Relaxed structures: P42/mnm ZnF2(101) on I-4 InPS4(100)

2 cells of ZnF2(101) on 1 of InPS4(100), with [10-1] along [010]; the film is strained by +0.1% and −3.3% in the plane and +1.9% along its normal. The learned potential PET-MAD placed the film on the substrate, for up to three pairs of terminations. DFT then relaxed up to 6 Å on each side of the interface, with the rest of the substrate held and the rest of the film rigid, and the same atoms of each slab alone.

The interface (56 F, 7 In, 7 P, 28 S and 28 Zn atoms), relaxed in r2SCAN+rVV10:
126
Lattice="5.6373 0 0 0 9.0581 0 0 0 51.2" pbc="T T F"
S 3.793 7.943 6.63
S 1.341 5.667 6.785
P 2.586 6.724 7.788
In 5.181 8.206 8.633
S 4.073 5.721 8.944
S 1.815 7.907 9.342
S 1.068 3.353 9.445
S 4.233 1.204 9.705
P 5.627 2.244 10.786
In 2.818 4.534 10.788
S 1.331 1.145 11.861
S 4.546 3.345 12.141
S 3.909 7.874 12.263
S 1.47 5.713 12.52
In 0 0 13.611
P 2.819 6.794 13.611
S 4.167 5.713 14.702
S 1.728 7.874 14.96
S 1.091 3.345 15.081
S 4.289 1.184 15.339
P 0 2.265 16.43
In 2.819 4.529 16.43
S 1.349 1.184 17.52
S 4.546 3.345 17.778
S 3.909 7.874 17.9
S 1.47 5.713 18.157
In 0 0 19.248
P 2.819 6.794 19.248
S 4.167 5.713 20.339
S 1.727 7.879 20.601
S 1.131 3.349 20.745
S 4.322 1.202 20.989
P 0.029 2.277 22.102
In 2.845 4.53 22.098
S 1.381 1.238 23.246
S 4.583 3.37 23.444
S 3.956 8.046 23.468
S 1.528 5.836 23.804
P 3.039 6.79 24.785
In 0.019 9.04 24.951
S 4.36 5.643 25.694
F 4.676 1.439 26.026
S 2.055 8.073 26.192
F 5.038 8.287 27.098
F 2.847 3.047 27.208
F 0.046 3.999 27.247
Zn 3.832 0.682 27.689
Zn 3.855 4.644 27.77
Zn 0.825 6.949 27.84
Zn 1.141 2.702 28.014
F 2.083 1.014 28.52
F 2.152 5.629 28.539
F 5.116 1.708 28.728
F 4.968 6.097 28.763
F 0.954 7.922 29.628
F 3.763 8.527 29.61
F 3.733 3.923 29.707
F 0.999 3.427 29.866
Zn 2.142 0.246 30.468
Zn 4.936 2.569 30.544
Zn 2.135 4.905 30.488
Zn 4.923 7.165 30.485
F 0.502 1.15 31.286
F 3.296 1.66 31.302
F 0.503 5.784 31.326
F 3.304 6.259 31.293
F 4.864 3.484 32.336
F 2.05 3.959 32.332
F 4.864 8.013 32.336
F 2.05 8.488 32.332
Zn 0.414 0.325 33.145
Zn 3.232 2.589 33.145
Zn 0.414 4.854 33.145
Zn 3.232 7.118 33.145
F 4.417 1.224 33.959
F 1.602 1.693 33.956
F 4.417 5.753 33.959
F 1.602 6.222 33.956
F 3.122 3.484 34.989
F 0.307 3.959 34.985
F 3.122 8.013 34.989
F 0.307 8.488 34.985
Zn 4.309 0.325 35.798
Zn 1.49 2.589 35.798
Zn 4.309 4.854 35.798
Zn 1.49 7.118 35.798
F 2.674 1.224 36.613
F 5.497 1.693 36.61
F 2.674 5.753 36.613
F 5.497 6.222 36.61
F 1.379 3.484 37.643
F 4.202 3.959 37.639
F 1.379 8.013 37.643
F 4.202 8.488 37.639
Zn 2.566 0.325 38.452
Zn 5.385 2.589 38.452
Zn 2.566 4.854 38.452
Zn 5.385 7.118 38.452
F 0.932 1.224 39.266
F 3.755 1.693 39.263
F 0.932 5.753 39.266
F 3.755 6.222 39.263
F 5.298 3.486 40.29
F 2.482 3.957 40.288
F 5.298 8.015 40.29
F 2.482 8.486 40.288
Zn 0.862 0.29 41.112
Zn 3.681 2.622 41.113
Zn 0.862 4.819 41.112
Zn 3.681 7.151 41.113
F 4.866 1.217 41.845
F 2.044 1.697 41.845
F 4.866 5.746 41.845
F 2.044 6.226 41.845
F 3.573 3.483 42.998
F 0.754 3.96 42.998
F 3.573 8.012 42.998
F 0.754 8.489 42.998
Zn 4.718 0.467 43.707
Zn 1.898 2.444 43.708
Zn 4.718 4.996 43.707
Zn 1.898 6.973 43.708
F 3.144 1.212 44.525
F 0.323 1.703 44.526
F 3.144 5.741 44.525
F 0.323 6.232 44.526

The strained slab of P42/mnm ZnF2(101) alone (56 F and 28 Zn atoms), relaxed in r2SCAN+rVV10:
84
Lattice="5.6373 0 0 0 9.0581 0 0 0 30.72" pbc="T T F"
F 2.689 3.5 6.635
F 5.509 3.996 6.633
F 2.688 8.03 6.634
F 5.509 8.525 6.632
Zn 3.933 0.206 7.45
Zn 1.113 2.76 7.452
Zn 3.934 4.736 7.45
Zn 1.113 7.289 7.451
F 2.257 1.245 8.158
F 5.077 1.723 8.159
F 2.259 5.775 8.159
F 5.077 6.252 8.16
F 0.967 3.511 9.312
F 3.789 3.99 9.314
F 0.966 8.037 9.312
F 3.788 8.519 9.312
Zn 2.15 0.386 10.045
Zn 4.97 2.582 10.048
Zn 2.151 4.916 10.046
Zn 4.969 7.113 10.048
F 0.531 1.247 10.869
F 3.349 1.722 10.867
F 0.53 5.777 10.869
F 3.35 6.251 10.867
F 4.897 3.513 11.898
F 2.082 3.987 11.894
F 4.897 8.042 11.898
F 2.082 8.517 11.894
Zn 0.446 0.353 12.707
Zn 3.264 2.618 12.706
Zn 0.446 4.882 12.707
Zn 3.264 7.147 12.706
F 4.449 1.252 13.521
F 1.635 1.721 13.518
F 4.449 5.782 13.521
F 1.635 6.25 13.518
F 0.34 3.987 14.547
F 0.34 8.517 14.547
F 3.154 3.513 14.551
F 3.154 8.042 14.551
Zn 4.341 0.353 15.36
Zn 1.522 2.618 15.36
Zn 4.341 4.882 15.36
Zn 1.522 7.147 15.36
F 2.707 1.252 16.175
F 5.53 1.721 16.172
F 2.707 5.782 16.175
F 5.53 6.25 16.172
F 1.412 3.513 17.204
F 4.235 3.987 17.201
F 1.412 8.042 17.204
F 4.235 8.517 17.201
Zn 2.599 0.353 18.014
Zn 5.417 2.618 18.013
Zn 2.599 4.882 18.014
Zn 5.417 7.147 18.013
F 0.965 1.252 18.828
F 3.788 1.721 18.825
F 0.965 5.782 18.828
F 3.788 6.25 18.825
F 5.33 3.515 19.852
F 2.515 3.986 19.85
F 5.33 8.044 19.852
F 2.515 8.514 19.85
Zn 0.895 0.318 20.673
Zn 3.713 2.651 20.675
Zn 0.895 4.847 20.673
Zn 3.713 7.18 20.675
F 4.898 1.246 21.407
F 2.077 1.725 21.407
F 4.898 5.775 21.407
F 2.077 6.255 21.407
F 3.606 3.511 22.56
F 0.786 3.989 22.56
F 3.606 8.04 22.56
F 0.786 8.518 22.56
Zn 4.751 0.496 23.269
Zn 1.931 2.472 23.27
Zn 4.751 5.025 23.269
Zn 1.931 7.001 23.27
F 3.177 1.24 24.087
F 0.355 1.731 24.088
F 3.177 5.769 24.087
F 0.355 6.26 24.088
